Relaxed structures from a DFT study of gaseous NHBr; name: bromohydridonitrogen

They can include metastable forms and fragments. An ion may have rearranged or come apart. Learned potentials proposed many of the starting structures.

The neutral form of NHBr (1 Br, 1 H and 1 N atoms, doublet), relaxed in ωB97X-D3(BJ):
3
pbc="F F F"
N -0.419 0.277 -0.376
H -0.606 0.539 0.6
Br 1.025 -0.815 -0.224

The cation of NHBr (1 Br, 1 H and 1 N atoms, charge +1, triplet), relaxed in ωB97X-D3(BJ):
3
pbc="F F F"
N -0.037 0.285 0.276
H 0.378 1.049 -0.277
Br -0.341 -1.334 0.002

The anion of NHBr (1 Br, 1 H and 1 N atoms, charge -1, triplet), relaxed in ωB97X-D3(BJ):
3
pbc="F F F"
N -1.163 0.936 0.25
H -0.355 0.288 0.076
Br 1.518 -1.224 -0.326
